Relaxed structures from a DFT study of cyclo[CH(SiH3)CHCHCHCH] adsorbed on Si-terminated CoSi2(111)

They can include metastable forms and reference structures, such as a clean host or a free molecule. Learned potentials proposed many of the starting structures, and made any amorphous part.

A slab (C5Co36H8Si73), relaxed in rev-vdW-DF2 with the first 54 atoms held:
122
Lattice="11.3475 0 0 -5.6737 9.8272 0 0 0 30" pbc="T T F"
Si 0 2.184 6
Si 3.783 2.184 6
Si 7.565 2.184 6
Si -1.891 5.46 6
Si 1.891 5.46 6
Si 5.674 5.46 6
Si -3.782 8.735 6
Si 0 8.735 6
Si 3.783 8.735 6
Co 1.891 1.092 6.772
Co 5.674 1.092 6.772
Co 9.456 1.092 6.772
Co 0 4.368 6.772
Co 3.783 4.368 6.772
Co 7.565 4.368 6.772
Co -1.891 7.643 6.772
Co 1.891 7.643 6.772
Co 5.674 7.643 6.772
Si 0 0 7.544
Si 3.783 0 7.544
Si 7.565 0 7.544
Si -1.891 3.276 7.544
Si 1.891 3.276 7.544
Si 5.674 3.276 7.544
Si -3.783 6.552 7.544
Si 0 6.552 7.544
Si 3.783 6.552 7.544
Si 1.891 1.092 9.088
Si 5.674 1.092 9.088
Si 9.456 1.092 9.088
Si 0 4.368 9.088
Si 3.783 4.368 9.088
Si 7.565 4.368 9.088
Si -1.891 7.643 9.088
Si 1.891 7.643 9.088
Si 5.674 7.643 9.088
Co 0 0 9.861
Co 3.783 0 9.861
Co 7.565 0 9.861
Co -1.891 3.276 9.861
Co 1.891 3.276 9.861
Co 5.674 3.276 9.861
Co -3.783 6.552 9.861
Co 0 6.552 9.861
Co 3.783 6.552 9.861
Si 0 2.184 10.633
Si 3.783 2.184 10.633
Si 7.565 2.184 10.633
Si -1.891 5.46 10.633
Si 1.891 5.46 10.633
Si 5.674 5.46 10.633
Si -3.782 8.735 10.633
Si 0 8.735 10.633
Si 3.783 8.735 10.633
Si 5.689 3.25 12.172
Si -1.855 3.252 12.174
Si 1.918 3.253 12.197
Si -3.755 6.544 12.183
Si 0.038 6.529 12.189
Si 3.8 6.53 12.188
Si -5.649 9.811 12.195
Si -1.862 9.809 12.193
Si 1.919 9.799 12.192
Co 7.588 2.155 12.947
Co 1.915 5.435 12.94
Co 5.684 5.448 12.934
Co -1.852 5.45 12.938
Co 0.026 8.708 12.936
Co 3.805 8.71 12.938
Co 0.023 2.167 12.962
Co 3.806 2.164 12.962
Co -3.76 8.723 12.952
Si 7.583 4.357 13.555
Si 1.909 1.082 13.721
Si 5.693 1.072 13.691
Si 9.475 1.073 13.692
Si 0.022 4.351 13.716
Si 3.8 4.351 13.713
Si -1.872 7.631 13.705
Si 1.91 7.621 13.71
Si 5.692 7.628 13.704
Si 0.018 8.712 15.246
Si 3.804 8.713 15.247
Si 0.017 2.174 15.295
Si 3.802 2.175 15.296
Si 7.585 2.155 15.29
Si -1.833 5.443 15.265
Si 1.911 5.429 15.254
Si 5.656 5.442 15.261
Si -3.763 8.738 15.265
Co 7.583 4.368 15.755
Co 1.907 1.079 16.033
Co 5.681 1.073 15.978
Co 9.481 1.075 15.98
Co 0.014 4.348 16.027
Co 3.804 4.348 16.024
Co -1.867 7.631 16.015
Co 1.908 7.611 16.015
Co 5.685 7.628 16.013
Si -3.768 6.527 16.55
Si 1.903 9.791 16.615
Si 1.905 3.279 16.696
Si 0.018 6.533 16.691
Si 3.79 6.534 16.693
Si -1.866 9.812 16.68
Si 5.67 9.809 16.682
Si 5.749 3.291 16.769
Si 9.403 3.295 16.771
H 7.581 1.644 18.312
C 6.357 3.454 18.697
C 8.796 3.461 18.7
C 7.578 2.548 18.949
C 6.892 4.802 19.037
C 8.251 4.807 19.037
H -2.469 5.678 19.229
H 6.258 5.67 19.225
H -1.64 3.19 19.258
H 5.445 3.178 19.253
Si 7.578 1.859 20.72
H 6.364 1.008 20.902
H 8.804 1.026 20.91
H 7.566 2.965 21.72

A slab (C5Co36H8Si73), relaxed in rev-vdW-DF2 with the first 54 atoms held:
122
Lattice="11.3475 0 0 -5.6737 9.8272 0 0 0 30" pbc="T T F"
Si 0 2.184 6
Si 3.783 2.184 6
Si 7.565 2.184 6
Si -1.891 5.46 6
Si 1.891 5.46 6
Si 5.674 5.46 6
Si -3.782 8.735 6
Si 0 8.735 6
Si 3.783 8.735 6
Co 1.891 1.092 6.772
Co 5.674 1.092 6.772
Co 9.456 1.092 6.772
Co 0 4.368 6.772
Co 3.783 4.368 6.772
Co 7.565 4.368 6.772
Co -1.891 7.643 6.772
Co 1.891 7.643 6.772
Co 5.674 7.643 6.772
Si 0 0 7.544
Si 3.783 0 7.544
Si 7.565 0 7.544
Si -1.891 3.276 7.544
Si 1.891 3.276 7.544
Si 5.674 3.276 7.544
Si -3.783 6.552 7.544
Si 0 6.552 7.544
Si 3.783 6.552 7.544
Si 1.891 1.092 9.088
Si 5.674 1.092 9.088
Si 9.456 1.092 9.088
Si 0 4.368 9.088
Si 3.783 4.368 9.088
Si 7.565 4.368 9.088
Si -1.891 7.643 9.088
Si 1.891 7.643 9.088
Si 5.674 7.643 9.088
Co 0 0 9.861
Co 3.783 0 9.861
Co 7.565 0 9.861
Co -1.891 3.276 9.861
Co 1.891 3.276 9.861
Co 5.674 3.276 9.861
Co -3.783 6.552 9.861
Co 0 6.552 9.861
Co 3.783 6.552 9.861
Si 0 2.184 10.633
Si 3.783 2.184 10.633
Si 7.565 2.184 10.633
Si -1.891 5.46 10.633
Si 1.891 5.46 10.633
Si 5.674 5.46 10.633
Si -3.782 8.735 10.633
Si 0 8.735 10.633
Si 3.783 8.735 10.633
Si -1.854 3.256 12.194
Si 1.926 3.255 12.193
Si 5.711 3.257 12.187
Si -3.747 6.534 12.194
Si 0.032 6.531 12.189
Si 3.817 6.534 12.193
Si -5.639 9.807 12.195
Si -1.856 9.806 12.193
Si 1.926 9.803 12.194
Co 0.034 2.164 12.942
Co 3.816 2.165 12.942
Co 7.602 2.162 12.938
Co -1.859 5.443 12.933
Co 1.917 5.444 12.929
Co 5.707 5.446 12.941
Co -3.751 8.719 12.943
Co 0.03 8.711 12.935
Co 3.815 8.717 12.945
Si 1.918 1.076 13.717
Si 5.702 1.076 13.695
Si 9.484 1.077 13.721
Si 0.025 4.353 13.712
Si 3.808 4.354 13.688
Si 7.59 4.351 13.7
Si -1.867 7.627 13.717
Si 1.917 7.627 13.713
Si 5.701 7.628 13.721
Si -1.864 5.444 15.246
Si 1.909 5.449 15.243
Si 0.025 8.713 15.249
Si 0.026 2.165 15.26
Si 3.81 2.167 15.271
Si 7.588 2.162 15.26
Si 5.697 5.437 15.268
Si -3.755 8.717 15.262
Si 3.811 8.72 15.263
Co 1.914 1.074 16.025
Co 5.694 1.071 15.983
Co 9.48 1.078 16.03
Co 7.591 4.346 15.989
Co 0.025 4.356 16.017
Co 3.791 4.353 15.97
Co -1.864 7.623 16.024
Co 1.913 7.626 16.018
Co 5.7 7.624 16.029
Si -1.868 3.275 16.674
Si 1.911 3.268 16.684
Si 5.689 3.277 16.735
Si -3.757 6.529 16.679
Si 0.019 6.537 16.701
Si 3.797 6.533 16.678
Si -5.658 9.812 16.705
Si -1.868 9.812 16.687
Si 1.901 9.81 16.683
H 7.582 2.075 18.613
C 5.653 3.185 18.942
H 4.792 2.507 18.97
C 7.043 2.728 19.325
C 5.544 4.523 19.398
H 4.62 5.101 19.395
C 7.733 3.978 19.675
C 6.813 5.008 19.775
H 8.805 4.051 19.86
H 7.033 6.032 20.072
H 6.118 0.396 20.503
Si 6.884 1.617 20.886
H 8.25 1.234 21.341
H 6.169 2.374 21.95

A slab (C5Co36H8Si73), relaxed in rev-vdW-DF2 with the first 54 atoms held:
122
Lattice="11.3475 0 0 -5.6737 9.8272 0 0 0 30" pbc="T T F"
Si 0 2.184 6
Si 3.783 2.184 6
Si 7.565 2.184 6
Si -1.891 5.46 6
Si 1.891 5.46 6
Si 5.674 5.46 6
Si -3.782 8.735 6
Si 0 8.735 6
Si 3.783 8.735 6
Co 1.891 1.092 6.772
Co 5.674 1.092 6.772
Co 9.456 1.092 6.772
Co 0 4.368 6.772
Co 3.783 4.368 6.772
Co 7.565 4.368 6.772
Co -1.891 7.643 6.772
Co 1.891 7.643 6.772
Co 5.674 7.643 6.772
Si 0 0 7.544
Si 3.783 0 7.544
Si 7.565 0 7.544
Si -1.891 3.276 7.544
Si 1.891 3.276 7.544
Si 5.674 3.276 7.544
Si -3.783 6.552 7.544
Si 0 6.552 7.544
Si 3.783 6.552 7.544
Si 1.891 1.092 9.088
Si 5.674 1.092 9.088
Si 9.456 1.092 9.088
Si 0 4.368 9.088
Si 3.783 4.368 9.088
Si 7.565 4.368 9.088
Si -1.891 7.643 9.088
Si 1.891 7.643 9.088
Si 5.674 7.643 9.088
Co 0 0 9.861
Co 3.783 0 9.861
Co 7.565 0 9.861
Co -1.891 3.276 9.861
Co 1.891 3.276 9.861
Co 5.674 3.276 9.861
Co -3.783 6.552 9.861
Co 0 6.552 9.861
Co 3.783 6.552 9.861
Si 0 2.184 10.633
Si 3.783 2.184 10.633
Si 7.565 2.184 10.633
Si -1.891 5.46 10.633
Si 1.891 5.46 10.633
Si 5.674 5.46 10.633
Si -3.782 8.735 10.633
Si 0 8.735 10.633
Si 3.783 8.735 10.633
Si -1.864 3.286 12.196
Si 1.913 3.258 12.185
Si 5.704 3.255 12.184
Si -3.755 6.541 12.185
Si 0.027 6.535 12.188
Si 3.807 6.54 12.184
Si -5.632 9.806 12.196
Si -1.869 9.806 12.187
Si 1.892 9.796 12.195
Co 0.021 2.172 12.934
Co 3.808 2.167 12.922
Co 7.595 2.163 12.922
Co 1.914 5.444 12.925
Co 5.697 5.441 12.92
Co 3.803 8.726 12.924
Co -1.865 5.482 12.972
Co -3.738 8.71 12.977
Co -0.012 8.699 12.977
Si 1.912 1.085 13.708
Si 5.693 1.079 13.7
Si 9.477 1.079 13.71
Si 0.021 4.359 13.714
Si 3.798 4.355 13.693
Si 7.585 4.355 13.692
Si 1.911 7.63 13.703
Si 5.688 7.627 13.69
Si -1.881 7.635 13.829
Si 3.804 2.211 15.218
Si 7.589 2.169 15.234
Si 1.924 5.438 15.229
Si 5.653 5.42 15.217
Si 3.801 8.721 15.239
Si 0.026 2.176 15.251
Si -1.877 5.475 15.284
Si -3.769 8.724 15.291
Si -0.006 8.706 15.292
Co 1.921 1.084 16.009
Co 5.692 1.081 15.994
Co 9.483 1.078 16.016
Co 0.006 4.362 16.021
Co 3.788 4.357 16.008
Co 7.579 4.355 15.982
Co 1.908 7.64 15.999
Co 5.688 7.616 15.979
Co -1.907 7.657 16.36
Si 7.499 6.472 16.645
Si 7.587 0.006 16.671
Si 3.822 0.098 16.656
Si 1.898 3.268 16.703
Si 5.689 3.267 16.691
Si 9.456 3.253 16.677
Si 0.107 6.498 16.677
Si 3.793 6.544 16.691
Si -5.659 9.81 16.681
C -2.742 7.197 18.31
C -1.826 8.396 18.328
H -1.988 5.131 18.664
H -3.749 7.503 18.651
H -2.31 9.297 18.752
C -0.599 7.971 19.036
C -2.061 6.118 19.167
H 0.275 8.613 19.155
C -0.715 6.691 19.47
H 0.074 6.121 19.962
H 6.931 5.269 20.344
Si -3.082 5.804 20.744
H -3.255 7.099 21.466
H -2.373 4.825 21.617

A slab (C5Co36H8Si73), relaxed in rev-vdW-DF2 with the first 54 atoms held:
122
Lattice="11.3475 0 0 -5.6737 9.8272 0 0 0 30" pbc="T T F"
Si 0 2.184 6
Si 3.783 2.184 6
Si 7.565 2.184 6
Si -1.891 5.46 6
Si 1.891 5.46 6
Si 5.674 5.46 6
Si -3.782 8.735 6
Si 0 8.735 6
Si 3.783 8.735 6
Co 1.891 1.092 6.772
Co 5.674 1.092 6.772
Co 9.456 1.092 6.772
Co 0 4.368 6.772
Co 3.783 4.368 6.772
Co 7.565 4.368 6.772
Co -1.891 7.643 6.772
Co 1.891 7.643 6.772
Co 5.674 7.643 6.772
Si 0 0 7.544
Si 3.783 0 7.544
Si 7.565 0 7.544
Si -1.891 3.276 7.544
Si 1.891 3.276 7.544
Si 5.674 3.276 7.544
Si -3.783 6.552 7.544
Si 0 6.552 7.544
Si 3.783 6.552 7.544
Si 1.891 1.092 9.088
Si 5.674 1.092 9.088
Si 9.456 1.092 9.088
Si 0 4.368 9.088
Si 3.783 4.368 9.088
Si 7.565 4.368 9.088
Si -1.891 7.643 9.088
Si 1.891 7.643 9.088
Si 5.674 7.643 9.088
Co 0 0 9.861
Co 3.783 0 9.861
Co 7.565 0 9.861
Co -1.891 3.276 9.861
Co 1.891 3.276 9.861
Co 5.674 3.276 9.861
Co -3.783 6.552 9.861
Co 0 6.552 9.861
Co 3.783 6.552 9.861
Si 0 2.184 10.633
Si 3.783 2.184 10.633
Si 7.565 2.184 10.633
Si -1.891 5.46 10.633
Si 1.891 5.46 10.633
Si 5.674 5.46 10.633
Si -3.782 8.735 10.633
Si 0 8.735 10.633
Si 3.783 8.735 10.633
Si -1.864 3.26 12.191
Si 1.924 3.258 12.187
Si 5.709 3.266 12.181
Si -3.752 6.528 12.193
Si 0.025 6.523 12.191
Si 3.821 6.529 12.194
Si -5.643 9.808 12.19
Si -1.856 9.808 12.189
Si 1.921 9.825 12.198
Co 0.03 2.166 12.929
Co 3.811 2.168 12.936
Co -1.868 5.441 12.947
Co 1.918 5.441 12.931
Co -3.751 8.718 12.931
Co 0.029 8.708 12.926
Co 3.809 8.721 12.933
Co 7.593 2.184 12.971
Co 5.708 5.443 12.965
Si 1.913 1.079 13.701
Si 5.697 1.077 13.679
Si 9.478 1.084 13.708
Si 0.021 4.349 13.706
Si 3.807 4.351 13.694
Si -1.869 7.629 13.713
Si 1.916 7.627 13.701
Si 5.696 7.633 13.705
Si 7.591 4.36 13.754
Si 0.037 2.162 15.236
Si 1.911 5.437 15.243
Si 0.02 8.704 15.236
Si 3.806 8.726 15.246
Si -3.755 8.752 15.23
Si 3.789 2.16 15.253
Si 7.572 2.232 15.312
Si -1.859 5.448 15.257
Si 5.701 5.43 15.29
Co 1.907 1.079 16.015
Co 5.685 1.058 15.953
Co 9.468 1.086 16.008
Co 3.802 4.348 15.985
Co 0.018 4.352 16.014
Co -1.87 7.628 16.028
Co 1.915 7.619 16.004
Co 5.694 7.646 16.005
Co 7.617 4.43 16.142
Si -3.774 6.623 16.64
Si 1.898 9.8 16.634
Si 0.004 0 16.689
Si -1.822 3.229 16.686
Si 5.641 3.206 16.746
Si 1.907 3.268 16.687
Si 0.027 6.545 16.689
Si 3.799 6.54 16.668
Si -1.87 9.82 16.684
C 7.342 4.709 18.238
C 6.311 3.588 18.525
H 7.12 1.506 18.627
H 7.002 5.677 18.656
C 8.62 4.25 18.828
H -1.845 4.89 18.892
H 5.475 3.954 19.145
C 7.128 2.454 19.211
C 8.516 2.985 19.332
H 9.342 2.41 19.755
H 4.983 1.46 20.632
Si 6.361 1.974 20.883
H 7.186 0.92 21.545
H 6.293 3.183 21.754

A slab (C5Co36H8Si73), relaxed in rev-vdW-DF2 with the first 54 atoms held:
122
Lattice="11.3475 0 0 -5.6737 9.8272 0 0 0 30" pbc="T T F"
Si 0 2.184 6
Si 3.783 2.184 6
Si 7.565 2.184 6
Si -1.891 5.46 6
Si 1.891 5.46 6
Si 5.674 5.46 6
Si -3.782 8.735 6
Si 0 8.735 6
Si 3.783 8.735 6
Co 1.891 1.092 6.772
Co 5.674 1.092 6.772
Co 9.456 1.092 6.772
Co 0 4.368 6.772
Co 3.783 4.368 6.772
Co 7.565 4.368 6.772
Co -1.891 7.643 6.772
Co 1.891 7.643 6.772
Co 5.674 7.643 6.772
Si 0 0 7.544
Si 3.783 0 7.544
Si 7.565 0 7.544
Si -1.891 3.276 7.544
Si 1.891 3.276 7.544
Si 5.674 3.276 7.544
Si -3.783 6.552 7.544
Si 0 6.552 7.544
Si 3.783 6.552 7.544
Si 1.891 1.092 9.088
Si 5.674 1.092 9.088
Si 9.456 1.092 9.088
Si 0 4.368 9.088
Si 3.783 4.368 9.088
Si 7.565 4.368 9.088
Si -1.891 7.643 9.088
Si 1.891 7.643 9.088
Si 5.674 7.643 9.088
Co 0 0 9.861
Co 3.783 0 9.861
Co 7.565 0 9.861
Co -1.891 3.276 9.861
Co 1.891 3.276 9.861
Co 5.674 3.276 9.861
Co -3.783 6.552 9.861
Co 0 6.552 9.861
Co 3.783 6.552 9.861
Si 0 2.184 10.633
Si 3.783 2.184 10.633
Si 7.565 2.184 10.633
Si -1.891 5.46 10.633
Si 1.891 5.46 10.633
Si 5.674 5.46 10.633
Si -3.782 8.735 10.633
Si 0 8.735 10.633
Si 3.783 8.735 10.633
Si 1.937 3.249 12.197
Si 9.458 3.25 12.197
Si 5.697 3.26 12.189
Si -3.755 6.534 12.186
Si 3.805 6.535 12.185
Si 0.022 6.557 12.195
Si -5.647 9.819 12.185
Si -1.863 9.814 12.187
Si 1.912 9.814 12.186
Co 0.024 2.177 12.923
Co -1.869 5.442 12.933
Co 1.912 5.441 12.924
Co 5.697 5.445 12.927
Co -3.758 8.723 12.923
Co 3.808 8.724 12.918
Co 3.837 2.153 12.977
Co 7.554 2.155 12.973
Co 0.021 8.751 12.976
Si 1.908 1.081 13.698
Si 9.473 1.081 13.696
Si 0.018 4.358 13.707
Si 3.801 4.358 13.702
Si 7.579 4.357 13.713
Si -1.878 7.632 13.704
Si 1.914 7.632 13.689
Si 5.692 7.631 13.692
Si 5.69 1.076 13.828
Si 0.011 2.183 15.234
Si -1.886 5.459 15.25
Si 1.906 5.455 15.239
Si 5.688 5.471 15.232
Si -3.807 8.712 15.217
Si 3.838 8.711 15.214
Si 3.822 2.166 15.29
Si 7.556 2.163 15.283
Si 0.012 8.727 15.29
Co 1.901 1.087 15.994
Co 9.468 1.086 15.989
Co 0.008 4.371 16.014
Co 3.787 4.358 16.001
Co 7.577 4.35 16.022
Co -1.891 7.648 16.005
Co 1.916 7.646 15.979
Co 5.687 7.63 16.008
Co 5.679 1.048 16.365
Si 1.997 9.79 16.646
Si -1.866 3.269 16.681
Si 1.878 3.274 16.672
Si 5.674 3.375 16.678
Si -3.774 6.543 16.701
Si 3.787 6.546 16.69
Si 0.012 6.553 16.675
Si -5.67 9.825 16.693
Si -1.987 9.791 16.653
C 6.482 0.566 18.314
C 4.985 0.743 18.332
H 7.876 2.266 18.669
H 1.059 9.368 18.651
H -1.22 9.692 18.748
C 4.726 2.011 19.047
C 7.066 1.697 19.172
H 3.728 2.435 19.168
C 5.886 2.561 19.482
H 5.975 3.528 19.98
H 9 0.097 20.335
Si 7.864 0.974 20.744
H 6.841 0.166 21.471
H 8.352 2.081 21.617
